Relaxed structures: In0.125Al0.5625Ga0.3125N/In0.1875Ga0.8125N on GaN(10−10)

Each layer is strained to the substrate's lattice, and an alloy is one quasirandom cell.

Bulk In0.125Al0.5625Ga0.3125N, strained in its (10-10) plane (9 Al, 5 Ga, 2 In and 16 N atoms), relaxed in r2SCAN+rVV10:
32
Lattice="10.362 0 0 0 6.364 0 0 -3.182 5.4946" pbc="T T T"
N 5.989 1.471 0.849
N 0.737 1.582 0.912
In 3.868 1.574 0.909
Ga 9.112 1.56 0.899
N 0.72 4.78 0.901
Al 3.807 4.79 0.922
Ga 9.129 4.787 0.895
N 5.713 4.914 0.893
Al 6.498 -0.015 1.828
Al 1.276 3.197 1.84
N 8.623 3.179 1.828
N 3.129 -0.122 1.88
Al 1.259 -0.015 1.851
N 8.422 -0.021 1.867
In 6.51 3.222 1.852
N 3.184 3.302 1.898
N 5.865 -0.037 3.644
N 0.619 0.008 3.669
Ga 3.866 -0.012 3.658
Al 9.063 -0.004 3.661
N 0.72 3.172 3.678
Al 3.807 3.197 3.675
Ga 9.128 3.171 3.686
N 5.713 3.232 3.797
N 3.13 -1.609 4.449
N 8.422 -1.57 4.541
Al 1.259 -1.582 4.556
Al 6.498 -1.602 4.568
Al 1.297 1.581 4.572
N 3.214 1.614 4.59
Ga 6.43 1.61 4.588
N 8.424 1.557 4.557

A superlattice of the two layers (18 Al, 36 Ga, 10 In and 64 N atoms), relaxed in r2SCAN:
128
Lattice="10.362 0 0 0 6.364 0 0 0 22.4204" pbc="T T T"
N 5.946 1.451 0.808
N 5.718 4.921 0.824
In 3.83 1.593 0.889
Ga 9.108 1.559 0.913
Al 3.818 4.769 0.949
Ga 9.108 4.787 0.909
N 0.724 1.584 1.022
N 0.683 4.777 1.021
In 6.476 3.21 1.82
N 8.586 3.176 1.831
Al 6.485 6.344 1.804
Al 1.275 3.2 1.903
N 3.183 3.299 1.938
N 3.13 6.243 1.874
Al 1.256 6.346 1.907
N 8.401 6.347 1.874
N 5.854 6.324 3.63
N 0.609 0.008 3.703
N 0.702 3.173 3.715
Al 3.807 3.196 3.706
Ga 9.107 3.174 3.691
Ga 3.86 6.355 3.666
Al 9.048 6.36 3.671
N 5.713 3.23 3.792
N 3.126 4.759 4.474
Al 1.284 1.581 4.587
N 3.205 1.612 4.61
Ga 6.424 1.603 4.593
N 8.412 1.556 4.564
Al 1.25 4.783 4.575
Al 6.487 4.765 4.576
N 8.409 4.797 4.552
N 0.705 1.596 6.39
Al 3.805 1.607 6.435
Ga 9.111 1.601 6.4
N 5.709 1.722 6.401
N 5.974 4.66 6.36
Ga 9.097 4.746 6.408
N 0.73 4.766 6.408
In 3.852 4.757 6.443
Al 1.27 0.021 7.314
N 8.598 0 7.339
Al 1.247 3.161 7.323
Al 6.483 3.166 7.337
In 6.484 0.037 7.408
N 3.182 0.136 7.431
N 3.119 3.044 7.409
N 8.405 3.16 7.367
N 0.714 0.003 9.116
N 0.61 3.176 9.109
Al 3.795 0.028 9.219
Ga 9.117 0.004 9.201
Ga 3.844 3.149 9.201
N 5.834 3.142 9.153
Al 9.048 3.169 9.161
N 5.695 0.04 9.38
Al 1.258 1.598 9.998
N 8.35 1.619 10.044
N 8.409 4.737 10.043
Al 1.259 4.764 9.985
N 3.167 1.558 10.121
Al 6.448 1.605 10.125
N 3.184 4.802 10.058
Ga 6.452 4.761 10.114
N 0.527 1.573 11.694
N 0.548 4.792 11.692
Ga 3.955 1.578 11.904
N 5.911 1.611 11.935
Ga 8.988 1.586 11.908
Ga 3.941 4.792 11.884
Ga 9.005 4.779 11.913
N 5.889 4.762 11.977
N 3.346 3.187 12.737
In 1.295 0.004 12.848
In 1.233 3.179 12.826
N 3.423 0.003 12.92
Ga 6.468 0.007 12.921
N 8.427 0 12.92
Ga 6.525 3.182 12.918
N 8.477 3.184 12.92
N 0.614 0.004 14.85
Ga 3.908 0.004 14.818
N 5.862 0.006 14.799
Ga 9.047 0.003 14.799
In 3.897 3.183 14.758
N 6.009 3.181 14.789
Ga 9.053 3.182 14.812
N 0.645 3.183 14.862
Ga 6.517 1.585 15.749
Ga 6.52 4.784 15.739
N 3.207 1.505 15.819
Ga 1.259 1.578 15.771
N 8.441 1.586 15.757
Ga 1.257 4.791 15.765
N 8.442 4.781 15.751
N 3.202 4.865 15.802
N 0.552 1.611 17.535
N 0.55 4.757 17.527
Ga 3.956 1.59 17.612
N 5.904 1.596 17.611
Ga 9.014 1.602 17.629
Ga 3.959 4.784 17.583
N 5.907 4.774 17.599
Ga 9.013 4.764 17.622
N 3.363 6.356 18.476
In 1.257 -0.001 18.644
N 3.438 3.205 18.588
Ga 6.473 3.188 18.6
N 8.425 3.185 18.634
Ga 6.528 6.363 18.555
N 8.475 6.363 18.617
In 1.313 3.187 18.667
N 6.029 6.363 20.424
Ga 3.917 3.201 20.487
N 5.874 3.183 20.49
Ga 9.027 3.193 20.516
In 3.92 6.323 20.49
Ga 9.033 6.348 20.516
N 0.584 3.201 20.661
N 0.617 6.342 20.679
N 3.125 1.693 21.332
Ga 6.548 1.58 21.403
Ga 6.487 4.786 21.445
Ga 1.217 1.606 21.543
N 8.483 1.59 21.469
N 8.427 4.768 21.492
N 3.216 4.656 21.584
Ga 1.271 4.752 21.586
